Relaxed structures from a DFT study of an O vacancy holding one H in amorphous In-Ga oxide (In:Ga = 2:1)

They can include metastable forms and reference structures, such as a clean host or a free molecule. Learned potentials proposed many of the starting structures, and made any amorphous part.

A periodic cell (Ga24HIn48O107, charge +1), relaxed in HSE06:
180
Lattice="13.2524 0 0 0 13.2524 0 0 0 13.2524" pbc="T T T"
O 9.847 6.732 0.068
O 13.161 0.921 0.165
O 6.657 10.908 0.181
O 10.476 2.212 0.554
Ga 12.246 2.67 0.648
O 11.985 4.602 0.632
Ga 10.165 4.972 0.728
Ga 0.544 5.248 0.657
O 4.846 9.074 0.725
O 11.772 11.412 0.698
In 4.067 0.233 0.775
Ga 3.808 7.533 0.841
O 1.785 3.921 0.949
O 9.416 9.582 0.892
O 1.084 10.176 0.923
O 3.292 11.609 0.97
O 7.369 6.744 1.193
O 8.412 12.716 1.349
Ga 12.482 12.948 1.334
O 4.493 5.942 1.435
O 2.709 1.609 1.483
In 3.743 3.921 1.577
In 9.962 11.334 1.822
O 7.508 2.463 1.914
In 9.142 7.736 1.861
In 0.742 8.33 1.929
Ga 1.796 11.406 2.042
In 9.337 1.26 2.099
O 0.771 6.254 2.144
In 6.551 11.471 2.181
O 2.847 8.295 2.27
O 12.904 2.449 2.377
O 9.63 5.324 2.44
Ga 6.005 6.544 2.392
O 5.326 13.179 2.416
O 11.087 13.23 2.543
O 11.261 7.765 2.609
O 0.593 12.742 2.616
In 1.444 1.566 3.17
O 4.612 3.103 3.241
O 5.568 8.033 3.348
Ga 4.045 9.188 3.388
O 8.008 10.663 3.417
In 6.196 1.661 3.451
O 2.653 10.89 3.549
In 8.215 4.339 3.589
O 10.046 2.688 3.703
O 6.312 5.247 3.669
O 0.181 9.385 3.694
O 10.835 10.774 3.723
O 8.623 7.721 3.837
Ga 11.628 9.108 3.818
O 5.274 10.598 3.767
Ga 11.879 2.888 3.861
In 1.091 5.146 3.973
In 10.837 6.187 4.019
O 8.723 0.385 4.083
O 12.265 4.653 4.182
In 4.092 12.386 4.24
O 3.242 5.599 4.381
In 7.128 8.953 4.444
In 12.075 12.561 4.365
O 2.762 0.713 4.515
O 1.635 3.202 4.536
Ga 4.749 4.528 4.452
O 12.524 1.385 4.836
O 7.474 2.802 4.771
O 5.759 0.222 4.874
In 9.023 11.724 4.898
Ga 9.031 1.884 5.114
O 0.708 6.833 5.134
O 9.4 5.196 5.167
O 3.34 8.861 5.153
In 1.533 10.217 5.223
O 11.173 7.997 5.311
O 0.12 11.671 5.728
In 3.06 2.3 5.897
In 2.643 6.993 5.879
O 4.771 3.563 6.001
O 10.714 12.272 6.035
O 8.688 9.944 6.148
O 3.193 11.551 6.119
O 6.105 8.725 6.314
H 6.403 5.047 6.503
O 6.858 5.893 6.596
Ga 10.023 8.738 6.642
In 4.457 9.966 6.631
Ga 8.762 5.868 6.691
In 12.887 7.687 6.73
In 6.15 0.187 6.82
O 9.829 1.819 6.759
O 8.18 12.474 6.763
In 12.856 1.562 6.857
O 1.283 8.947 6.961
O 4.225 1.068 7.281
O 4.088 6.603 7.331
Ga 9.902 0.055 7.441
O 1.594 1.479 7.415
Ga 5.809 7.25 7.4
O 8.938 7.519 7.422
O 5.843 11.432 7.429
O 12.232 3.41 7.491
O 1.555 5.771 7.51
O 11.597 9.262 7.526
Ga 7.652 10.813 7.482
In 12.426 11.526 7.592
In 2.731 12.851 7.682
O 6.944 1.688 7.874
O 11.99 6.244 7.917
O 11.793 0.28 8.032
Ga 13.235 4.91 8.004
In 5.331 3.042 8.066
O 9.315 4.884 8.134
O 3.288 3.682 8.295
In 10.344 3.086 8.451
Ga 3.08 5.553 8.578
O 3.889 9.808 8.6
O 1.16 11.575 8.564
In 1.806 9.509 8.986
O 7.456 10.136 9.125
O 9.203 13.25 9.146
O 6.102 7.565 9.153
O 11.181 11.067 9.204
In 1.856 2.619 9.364
In 7.37 4.541 9.51
In 10.473 6.07 9.517
O 0.621 4.283 9.61
Ga 11.506 9.304 9.567
In 5.389 10.972 9.604
O 3.564 12.56 9.629
In 7.531 1.123 9.797
O 8.746 2.865 9.811
O 2.464 7.672 9.79
O 10.136 8.125 9.81
In 8.013 8.211 9.758
O 13.242 8.886 10.012
O 5.48 2.253 10.169
O 3.993 5.604 10.186
O 0.851 1.055 10.263
O 11.074 4.02 10.349
O 8.424 6.173 10.449
In 10.588 12.488 10.53
O 6.326 12.673 10.502
In 4.446 7.643 10.587
In 1.617 12.382 10.628
O 12.061 6.342 10.905
In 4.543 0.632 10.98
O 11.028 1.182 11.058
Ga 12.798 4.55 11.112
O 2.882 2.833 11.16
In 4.607 3.964 11.251
In 1.087 7.449 11.348
O 4.883 9.802 11.304
O 1.744 10.466 11.421
O 12.777 12.276 11.38
Ga 12.752 0.989 11.523
In 9.778 2.719 11.712
O 6.629 4.339 11.661
O 11.083 9.612 11.728
O 7.93 8.938 11.788
O 9.213 11.744 11.898
O 8.072 1.404 11.974
O 13.105 2.936 12.147
O 5.865 7.348 12.101
O 2.839 0.283 12.191
O 0.87 5.54 12.15
In 11.327 7.627 12.305
Ga 9.321 9.986 12.34
In 7.567 6.095 12.426
In 12.99 10.426 12.491
In 7.433 12.662 12.543
O 2.857 7.89 12.553
Ga 6.188 9.197 12.626
In 1.887 2.195 12.842
In 3.236 10.048 12.819
O 5.701 0.667 12.862
O 8.879 4.236 12.922
In 6.818 2.678 13.13
O 13.161 8.201 13.058
O 4.782 3.225 13.246

A periodic cell (Ga24HIn48O107, charge +1), relaxed in r2SCAN:
180
Lattice="13.2524 0 0 0 13.2524 0 0 0 13.2524" pbc="T T T"
O 9.827 6.723 0.038
O 4.781 3.139 0.106
O 13.178 0.925 0.164
O 6.705 10.885 0.178
O 10.475 2.178 0.542
Ga 12.234 2.667 0.65
O 11.97 4.596 0.619
Ga 10.154 4.981 0.732
Ga 0.529 5.242 0.663
O 4.824 9.088 0.735
O 11.791 11.386 0.703
In 4.096 0.303 0.792
Ga 3.802 7.521 0.762
O 9.447 9.565 0.862
O 1.15 10.171 0.868
O 1.762 3.926 1.042
O 3.292 11.677 0.965
O 7.349 6.814 1.175
Ga 12.469 12.946 1.312
O 4.495 5.927 1.359
O 8.401 12.717 1.356
O 2.689 1.609 1.532
In 3.735 3.913 1.69
In 9.954 11.314 1.827
In 9.161 7.732 1.863
In 0.703 8.329 1.917
O 7.539 2.476 1.964
Ga 1.797 11.42 2.031
In 9.344 1.254 2.119
O 0.74 6.259 2.137
O 2.832 8.261 2.217
In 6.568 11.468 2.178
O 12.862 2.445 2.385
O 9.625 5.352 2.443
Ga 5.983 6.53 2.359
O 5.342 13.18 2.437
O 11.076 13.22 2.531
O 11.292 7.772 2.604
O 0.566 12.719 2.62
In 1.385 1.525 3.189
O 4.624 3.06 3.337
Ga 4.049 9.175 3.326
O 5.55 7.99 3.36
O 8.047 10.631 3.388
In 6.217 1.628 3.492
O 2.674 10.868 3.519
In 8.234 4.324 3.628
O 6.331 5.221 3.608
O 10.031 2.688 3.732
O 0.181 9.459 3.656
O 5.304 10.567 3.731
O 10.835 10.774 3.739
Ga 11.638 9.111 3.824
Ga 11.866 2.896 3.89
In 1.083 5.126 3.935
O 8.666 7.717 3.86
O 8.705 0.366 4.098
In 10.809 6.205 4.06
O 12.256 4.66 4.216
O 3.309 5.536 4.311
In 4.112 12.339 4.256
In 7.122 8.927 4.445
In 12.084 12.537 4.352
O 2.712 0.627 4.531
O 1.601 3.179 4.522
Ga 4.865 4.516 4.539
O 12.535 1.367 4.826
O 7.453 2.785 4.82
O 5.753 0.183 4.925
In 9.023 11.692 4.91
O 0.755 6.907 5.003
Ga 9.01 1.864 5.141
O 3.357 8.856 5.109
O 9.39 5.197 5.209
In 1.548 10.211 5.209
O 11.211 7.998 5.323
O 0.158 11.699 5.73
In 3.053 2.252 5.833
In 2.704 6.954 5.753
O 4.694 3.512 6.039
O 8.708 9.892 6.149
O 10.722 12.237 6.057
O 3.207 11.483 6.155
O 6.139 8.733 6.35
O 6.777 5.755 6.646
Ga 8.587 5.846 6.697
In 12.966 7.634 6.711
Ga 10.049 8.687 6.668
In 4.42 9.856 6.711
O 9.835 1.773 6.766
O 8.153 12.429 6.784
In 6.139 0.188 6.883
In 12.865 1.522 6.865
O 1.302 8.975 6.971
O 4.209 1.075 7.32
O 4.027 6.724 7.345
Ga 5.86 7.137 7.338
O 1.614 1.53 7.417
O 1.444 5.823 7.384
Ga 9.9 0.012 7.457
O 12.211 3.378 7.465
O 9 7.478 7.528
Ga 7.613 10.738 7.454
O 5.798 11.395 7.462
O 11.633 9.216 7.553
In 12.426 11.494 7.574
In 2.724 12.858 7.67
O 6.934 1.749 7.885
O 11.95 6.224 7.861
In 5.328 3.165 8.033
Ga 13.191 4.882 7.95
O 11.798 0.254 8.064
O 9.277 4.849 8.125
In 10.334 3.056 8.441
O 3.298 3.911 8.424
Ga 2.915 5.782 8.59
O 1.17 11.582 8.563
O 3.902 9.633 8.74
In 1.785 9.495 9.002
O 6.088 7.506 9.135
O 7.464 10.113 9.131
O 9.206 0.011 9.159
O 11.162 11.055 9.187
In 1.901 2.692 9.362
In 7.429 4.543 9.478
In 10.486 6.059 9.453
O 0.625 4.348 9.573
Ga 11.514 9.3 9.559
In 5.413 10.993 9.609
O 3.611 12.496 9.622
H 5.144 5.673 9.668
O 2.415 7.405 9.691
In 8.025 8.173 9.712
In 7.535 1.146 9.802
O 8.753 2.868 9.832
O 10.184 8.093 9.928
O 0.012 8.875 10.016
O 0.897 1.093 10.234
O 5.412 2.277 10.164
O 4.291 5.675 10.151
O 11.08 4.037 10.342
O 8.445 6.161 10.455
In 4.423 7.869 10.53
In 10.621 12.497 10.522
O 6.377 12.682 10.494
In 1.642 12.4 10.616
O 12.134 6.355 10.867
In 4.59 0.588 10.974
O 11.062 1.204 11.022
Ga 12.809 4.547 11.096
O 2.768 3.069 11.234
In 1.026 7.392 11.335
O 4.902 9.884 11.344
O 1.78 10.442 11.349
In 4.614 3.903 11.366
O 12.812 12.296 11.368
Ga 12.789 1.021 11.5
In 9.802 2.725 11.723
O 6.608 4.358 11.707
O 11.103 9.673 11.698
O 7.949 8.913 11.772
O 9.24 11.763 11.903
O 8.087 1.421 11.984
O 13.093 2.938 12.138
O 5.827 7.396 12.076
O 2.856 0.355 12.168
O 0.914 5.486 12.161
In 11.262 7.647 12.212
Ga 9.322 9.995 12.314
In 7.558 6.147 12.417
O 2.881 7.906 12.43
In 13.003 10.42 12.47
Ga 6.209 9.203 12.649
In 7.465 12.674 12.554
In 3.216 10.087 12.847
O 5.732 0.655 12.858
In 1.883 2.232 12.89
O 8.854 4.218 12.951
O 13.123 8.193 13.04
In 6.878 2.719 13.186

A periodic cell (Ga24HIn48O107, charge +1), relaxed in HSE06:
180
Lattice="13.2524 0 0 0 13.2524 0 0 0 13.2524" pbc="T T T"
O 4.786 3.126 0.079
O 9.855 6.723 0.084
O 13.18 0.932 0.165
O 6.701 10.9 0.179
O 10.475 2.163 0.543
Ga 12.229 2.661 0.655
O 11.969 4.587 0.659
Ga 0.527 5.232 0.685
O 4.828 9.105 0.698
O 11.799 11.412 0.698
In 4.099 0.291 0.768
Ga 10.148 4.97 0.759
Ga 3.834 7.532 0.755
O 9.448 9.568 0.872
O 1.137 10.173 0.888
O 3.272 11.681 0.931
O 1.781 3.929 1.031
O 7.361 6.767 1.176
O 8.432 12.695 1.349
Ga 12.481 12.963 1.327
O 4.505 5.937 1.365
O 2.7 1.603 1.495
In 3.755 3.924 1.641
In 9.982 11.318 1.816
O 7.511 2.39 1.908
In 9.144 7.735 1.87
In 0.748 8.326 1.923
Ga 1.801 11.429 2.024
In 9.341 1.25 2.116
O 0.744 6.256 2.157
O 2.854 8.27 2.2
In 6.572 11.477 2.175
O 12.873 2.425 2.388
Ga 5.993 6.531 2.37
O 5.335 13.174 2.416
O 9.618 5.323 2.474
O 11.088 13.22 2.544
O 11.249 7.758 2.631
O 0.586 12.734 2.61
In 1.42 1.542 3.154
O 4.624 3.09 3.297
O 5.546 8.014 3.325
Ga 4.037 9.181 3.339
O 8.006 10.64 3.419
In 6.2 1.645 3.454
O 2.66 10.87 3.516
O 6.306 5.234 3.637
O 10.044 2.684 3.727
In 8.222 4.401 3.71
O 0.181 9.406 3.663
O 5.277 10.583 3.715
O 10.833 10.769 3.725
O 8.592 7.702 3.835
Ga 11.632 9.105 3.826
Ga 11.874 2.88 3.886
In 1.087 5.122 3.96
O 8.728 0.362 4.091
In 10.834 6.188 4.056
O 12.263 4.645 4.208
In 4.107 12.347 4.243
O 3.28 5.549 4.357
In 7.097 8.935 4.437
In 12.06 12.555 4.37
O 2.725 0.639 4.493
O 1.613 3.17 4.512
Ga 4.821 4.512 4.537
O 7.468 2.786 4.769
O 5.742 0.213 4.892
O 12.512 1.369 4.859
In 9.01 11.697 4.905
Ga 9.02 1.866 5.116
O 0.732 6.867 5.059
O 3.335 8.853 5.112
O 9.409 5.241 5.242
In 1.537 10.212 5.201
O 11.19 8.005 5.329
O 0.117 11.659 5.719
In 3.042 2.221 5.839
In 2.677 6.966 5.793
O 4.678 3.486 6.032
O 10.7 12.243 6.047
O 3.19 11.488 6.136
O 8.706 9.917 6.16
O 6.106 8.735 6.32
O 6.788 5.783 6.653
Ga 8.59 5.885 6.726
In 12.93 7.649 6.718
Ga 10.039 8.712 6.676
In 4.416 9.879 6.684
In 6.114 0.193 6.848
O 9.804 1.797 6.768
O 8.139 12.452 6.767
In 12.869 1.551 6.879
O 1.284 8.963 6.96
O 4.181 1.026 7.281
O 4.03 6.717 7.347
Ga 5.855 7.155 7.338
Ga 9.896 0.034 7.436
O 1.607 1.532 7.429
O 1.462 5.806 7.425
O 5.794 11.406 7.441
O 12.207 3.398 7.475
O 8.977 7.517 7.524
Ga 7.613 10.771 7.451
O 11.624 9.234 7.555
In 12.43 11.502 7.581
In 2.723 12.835 7.679
O 6.888 1.724 7.889
O 11.961 6.245 7.901
O 11.8 0.255 8.028
In 5.356 3.208 8.026
Ga 13.191 4.9 7.978
O 9.284 4.889 8.153
In 10.329 3.1 8.425
O 3.317 3.899 8.455
Ga 2.942 5.772 8.6
O 1.174 11.574 8.562
O 3.881 9.672 8.693
In 1.791 9.478 8.977
O 6.082 7.54 9.131
O 7.442 10.116 9.109
O 9.212 13.237 9.141
O 11.241 11.051 9.234
In 1.903 2.7 9.382
In 7.439 4.532 9.492
In 10.479 6.079 9.497
O 0.605 4.329 9.591
Ga 11.536 9.28 9.572
In 5.41 10.981 9.585
O 3.604 12.488 9.625
H 5.162 5.654 9.667
O 2.456 7.407 9.712
In 8.019 8.188 9.717
In 7.545 1.126 9.775
O 8.761 2.85 9.81
O 10.165 8.117 9.893
O 0.041 8.831 9.995
O 5.394 2.253 10.159
O 4.32 5.662 10.159
O 0.911 1.098 10.257
O 11.069 4.035 10.343
O 8.422 6.171 10.469
In 10.62 12.499 10.514
O 6.384 12.666 10.473
In 4.446 7.844 10.552
In 1.644 12.399 10.619
O 12.092 6.352 10.904
In 4.612 0.557 10.961
O 11.064 1.189 11.035
Ga 12.794 4.548 11.109
O 2.749 3.116 11.245
In 4.626 3.87 11.338
In 1.058 7.399 11.346
O 4.902 9.87 11.313
O 1.769 10.454 11.374
O 12.833 12.298 11.382
Ga 12.791 1.015 11.51
In 9.8 2.713 11.713
O 6.616 4.325 11.718
O 11.133 9.621 11.731
O 7.949 8.946 11.76
O 9.259 11.742 11.89
O 8.088 1.401 11.953
O 2.879 0.375 12.147
O 5.85 7.397 12.085
O 13.085 2.944 12.152
O 0.873 5.513 12.18
In 11.318 7.625 12.303
Ga 9.349 9.978 12.317
In 7.544 6.109 12.424
O 2.898 7.905 12.434
In 13.012 10.436 12.491
In 7.487 12.657 12.544
Ga 6.216 9.222 12.627
O 5.742 0.623 12.844
In 3.22 10.083 12.834
In 1.887 2.236 12.875
O 8.888 4.217 12.934
O 13.169 8.193 13.059
In 6.862 2.664 13.161

A periodic cell (Ga24HIn48O107, charge +1), relaxed in r2SCAN:
180
Lattice="13.2524 0 0 0 13.2524 0 0 0 13.2524" pbc="T T T"
O 13.124 0.926 0.128
O 9.774 6.661 0.09
O 6.743 10.943 0.159
O 10.469 2.375 0.545
O 11.983 4.662 0.518
Ga 12.273 2.708 0.6
Ga 0.552 5.279 0.622
O 11.767 11.332 0.594
Ga 10.126 4.867 0.729
In 4.122 0.284 0.772
O 1.834 3.975 0.821
Ga 3.954 7.546 0.777
O 4.878 9.178 0.841
O 9.561 9.515 0.802
O 1.177 10.178 0.895
O 3.32 11.685 1.022
O 8.463 12.781 1.231
Ga 12.463 12.876 1.235
O 7.37 6.85 1.258
O 2.742 1.679 1.449
O 4.572 5.969 1.492
In 3.769 3.951 1.556
In 9.931 11.288 1.847
O 7.569 2.539 1.922
In 9.181 7.758 1.891
In 0.886 8.355 1.995
In 9.374 1.241 2.065
O 0.816 6.271 2.105
Ga 1.81 11.434 2.06
In 6.606 11.405 2.209
O 12.922 2.542 2.326
O 2.992 8.249 2.306
O 9.655 5.257 2.432
O 5.435 13.189 2.356
Ga 6.053 6.569 2.497
O 11.095 13.186 2.459
O 11.281 7.759 2.625
O 0.561 12.75 2.555
In 1.412 1.548 3.103
O 4.669 3.086 3.182
O 8.267 10.674 3.221
In 6.227 1.61 3.427
Ga 4.243 9.131 3.4
In 8.232 4.202 3.504
O 5.792 8.02 3.574
O 2.633 10.916 3.567
O 10.07 2.62 3.653
O 6.38 5.228 3.722
O 0.241 9.403 3.716
O 5.298 10.647 3.702
O 10.945 10.756 3.742
Ga 11.886 2.932 3.833
In 1.097 5.155 3.941
O 8.802 7.488 3.881
Ga 11.691 9.066 3.869
O 8.742 0.324 4.06
In 10.725 6.198 4.11
O 12.26 4.691 4.198
In 4.102 12.331 4.247
O 3.304 5.564 4.335
In 12.123 12.535 4.311
Ga 4.807 4.48 4.433
O 2.72 0.649 4.453
O 1.613 3.192 4.458
O 12.545 1.391 4.762
O 7.462 2.719 4.772
O 5.735 0.2 4.873
In 9.055 11.638 4.891
O 0.825 6.898 5.036
Ga 9.044 1.833 5.081
In 7.408 8.318 5.069
O 3.458 8.861 5.142
O 9.431 4.903 5.176
In 1.604 10.234 5.252
O 11.244 7.972 5.38
O 0.209 11.761 5.73
In 2.997 2.24 5.803
In 2.756 6.984 5.812
O 4.676 3.466 5.926
O 10.742 12.286 6.021
O 3.281 11.469 6.168
H 6.926 5.741 6.289
O 8.723 9.934 6.276
Ga 8.516 5.65 6.532
O 6.034 8.32 6.611
O 9.865 1.837 6.722
In 13.013 7.666 6.688
In 4.529 9.8 6.746
In 6.15 0.2 6.815
In 12.821 1.534 6.804
O 8.72 7.447 6.751
O 8.198 12.522 6.751
Ga 10.104 8.647 6.897
O 1.4 8.95 6.964
O 4.198 1.06 7.265
Ga 9.919 0.076 7.425
O 1.569 1.491 7.373
O 3.969 6.61 7.445
O 5.876 11.391 7.418
O 12.216 3.408 7.462
O 1.435 5.85 7.478
O 11.806 9.332 7.485
In 12.404 11.516 7.54
Ga 7.714 10.906 7.567
In 2.713 12.832 7.641
Ga 5.777 6.748 7.713
O 6.918 1.804 7.798
In 5.208 3.059 7.93
O 11.954 6.27 7.872
Ga 13.184 4.91 7.976
O 11.788 0.289 8.055
O 9.235 4.996 8.132
O 3.217 3.782 8.315
O 6.11 4.955 8.347
In 10.313 3.166 8.363
O 1.143 11.615 8.566
Ga 2.902 5.64 8.661
O 3.889 9.822 8.716
O 9.974 8.286 8.978
In 1.772 9.576 8.995
O 9.17 0.097 9.119
O 11.031 11.097 9.111
O 7.463 10.285 9.239
In 1.831 2.638 9.317
O 6.067 7.57 9.343
In 10.505 6.201 9.449
O 0.606 4.334 9.602
Ga 11.439 9.365 9.554
In 5.335 11.088 9.646
O 3.578 12.654 9.615
In 7.488 1.218 9.74
In 7.614 4.705 9.692
O 8.746 2.938 9.767
O 2.349 7.701 9.755
In 7.94 8.343 9.773
O 5.554 2.45 10.062
O 13.179 9.079 10.13
O 0.848 1.083 10.246
O 11.051 4.109 10.324
O 3.779 5.707 10.306
O 8.594 6.403 10.527
In 10.55 12.523 10.478
O 6.288 12.808 10.477
In 4.346 7.746 10.65
In 1.65 12.422 10.623
In 4.505 0.838 10.943
O 12.006 6.497 10.886
O 11.017 1.21 11.042
O 3.009 2.725 11.086
Ga 12.758 4.614 11.096
In 4.616 4.093 11.195
In 1.036 7.513 11.348
O 12.75 12.273 11.311
O 4.866 9.887 11.368
O 1.789 10.496 11.4
Ga 12.742 0.994 11.488
O 10.873 9.414 11.498
O 6.638 4.58 11.56
In 9.8 2.759 11.684
O 7.87 8.862 11.846
O 9.163 11.739 11.82
O 8.074 1.495 11.922
O 13.121 2.958 12.094
O 0.817 5.595 12.104
O 2.832 0.284 12.199
O 5.696 7.399 12.284
Ga 9.252 9.997 12.304
In 13.012 10.397 12.377
In 7.557 6.305 12.48
In 11.312 7.607 12.5
In 7.428 12.758 12.531
O 2.868 7.944 12.563
Ga 6.148 9.277 12.683
O 5.697 0.814 12.807
In 1.899 2.205 12.785
O 8.775 4.239 12.89
In 3.208 10.111 12.902
In 6.896 2.824 13.122
O 13.153 8.272 13.069
O 4.871 3.389 13.186

A periodic cell (Ga24HIn48O107, charge +1), relaxed in HSE06:
180
Lattice="13.2524 0 0 0 13.2524 0 0 0 13.2524" pbc="T T T"
O 13.112 0.933 0.141
O 9.804 6.674 0.091
O 6.715 10.962 0.169
O 10.468 2.377 0.544
O 11.992 4.658 0.547
Ga 12.269 2.711 0.607
Ga 0.56 5.28 0.619
O 11.754 11.363 0.629
Ga 10.134 4.876 0.726
In 4.112 0.264 0.759
O 1.863 3.993 0.794
Ga 3.916 7.562 0.844
O 4.883 9.157 0.814
O 9.539 9.545 0.82
O 1.144 10.153 0.96
O 3.289 11.673 0.998
O 7.386 6.832 1.242
O 8.491 12.806 1.213
Ga 12.459 12.902 1.27
O 2.749 1.68 1.422
In 3.792 3.966 1.52
O 4.577 5.987 1.498
O 7.562 2.534 1.91
In 9.186 7.768 1.869
In 9.92 11.311 1.863
In 0.89 8.348 2.043
In 9.375 1.254 2.07
O 0.832 6.27 2.109
Ga 1.806 11.433 2.07
In 6.585 11.411 2.21
O 12.929 2.532 2.332
O 5.429 13.194 2.338
O 9.64 5.246 2.425
O 2.993 8.269 2.354
Ga 6.072 6.573 2.489
O 11.096 13.203 2.492
O 11.266 7.761 2.636
O 0.575 12.768 2.554
In 1.437 1.564 3.079
O 4.67 3.109 3.153
O 8.253 10.736 3.219
In 6.208 1.619 3.407
Ga 4.252 9.121 3.447
In 8.217 4.209 3.498
O 5.804 8.024 3.565
O 2.611 10.936 3.589
O 10.071 2.628 3.653
O 6.369 5.233 3.722
O 5.272 10.659 3.691
O 10.942 10.762 3.742
Ga 11.889 2.928 3.833
O 0.231 9.353 3.766
O 8.789 7.513 3.853
Ga 11.67 9.07 3.876
In 1.086 5.148 3.956
O 8.754 0.336 4.066
In 10.713 6.197 4.086
O 12.249 4.694 4.176
In 4.086 12.335 4.261
In 12.097 12.553 4.338
O 2.734 0.67 4.425
Ga 4.786 4.481 4.428
O 3.286 5.566 4.359
O 1.61 3.186 4.457
O 7.459 2.717 4.742
O 5.726 0.206 4.848
O 12.516 1.4 4.793
In 9.043 11.658 4.894
Ga 9.043 1.847 5.075
O 0.814 6.847 5.096
In 7.411 8.3 5.07
O 9.406 4.932 5.157
O 3.451 8.855 5.169
In 1.591 10.244 5.264
O 11.222 7.966 5.376
O 0.18 11.746 5.731
In 2.985 2.219 5.808
In 2.74 6.978 5.836
O 4.654 3.45 5.914
O 10.721 12.289 6.024
O 3.267 11.476 6.167
H 6.922 5.783 6.293
O 8.707 9.938 6.261
Ga 8.528 5.664 6.536
O 6.026 8.328 6.585
O 9.834 1.853 6.732
O 8.722 7.458 6.749
In 12.975 7.689 6.678
In 4.534 9.813 6.738
O 8.189 12.52 6.749
In 6.142 0.187 6.784
In 12.83 1.559 6.816
Ga 10.089 8.67 6.888
O 1.375 8.941 6.955
O 4.192 1.029 7.237
Ga 9.913 0.091 7.418
O 1.569 1.481 7.386
O 3.995 6.569 7.422
O 5.871 11.398 7.394
O 12.216 3.424 7.462
O 1.482 5.809 7.521
O 11.776 9.354 7.463
Ga 7.697 10.902 7.549
In 12.407 11.533 7.549
Ga 5.799 6.738 7.685
In 2.725 12.815 7.666
O 6.898 1.766 7.796
In 5.225 3.033 7.908
O 11.983 6.28 7.881
O 11.788 0.299 8.027
Ga 13.202 4.916 7.995
O 9.248 5.002 8.126
O 3.243 3.71 8.328
O 6.129 4.929 8.329
In 10.32 3.175 8.366
Ga 2.973 5.554 8.625
O 1.149 11.605 8.576
O 3.875 9.886 8.679
O 9.972 8.298 8.991
In 1.775 9.56 8.969
O 9.177 0.089 9.115
O 11.088 11.105 9.141
O 7.434 10.268 9.208
In 1.829 2.615 9.341
O 6.082 7.565 9.307
In 10.496 6.211 9.428
O 0.592 4.288 9.609
Ga 11.46 9.361 9.551
In 5.338 11.083 9.642
O 3.564 12.658 9.633
In 7.49 1.204 9.73
O 8.739 2.931 9.748
In 7.621 4.698 9.682
O 2.427 7.78 9.832
In 7.935 8.348 9.789
O 13.2 8.989 10.044
O 5.546 2.422 10.053
O 0.852 1.07 10.28
O 11.045 4.074 10.317
O 3.798 5.68 10.284
O 8.586 6.4 10.513
In 10.544 12.523 10.481
O 6.287 12.8 10.468
In 1.642 12.404 10.642
In 4.392 7.708 10.652
In 4.513 0.822 10.946
O 11.955 6.453 10.876
O 11.016 1.193 11.063
O 3.011 2.729 11.094
Ga 12.748 4.607 11.092
In 4.635 4.066 11.174
O 12.756 12.264 11.345
In 1.076 7.552 11.367
O 4.864 9.881 11.358
Ga 12.739 0.976 11.511
O 6.652 4.563 11.539
O 10.907 9.422 11.509
O 1.745 10.502 11.467
In 9.797 2.75 11.672
O 7.893 8.915 11.83
O 9.164 11.745 11.815
O 8.066 1.497 11.911
O 13.127 2.964 12.112
O 0.773 5.639 12.103
O 2.84 0.293 12.195
O 5.774 7.41 12.222
Ga 9.286 10.01 12.311
In 7.571 6.27 12.471
In 11.332 7.595 12.462
In 13.008 10.42 12.461
In 7.434 12.758 12.538
O 2.867 7.936 12.618
Ga 6.159 9.282 12.667
O 5.692 0.799 12.805
In 1.9 2.208 12.777
O 8.794 4.243 12.878
In 3.221 10.093 12.892
O 13.146 8.294 13.042
In 6.904 2.809 13.116
O 4.907 3.413 13.173
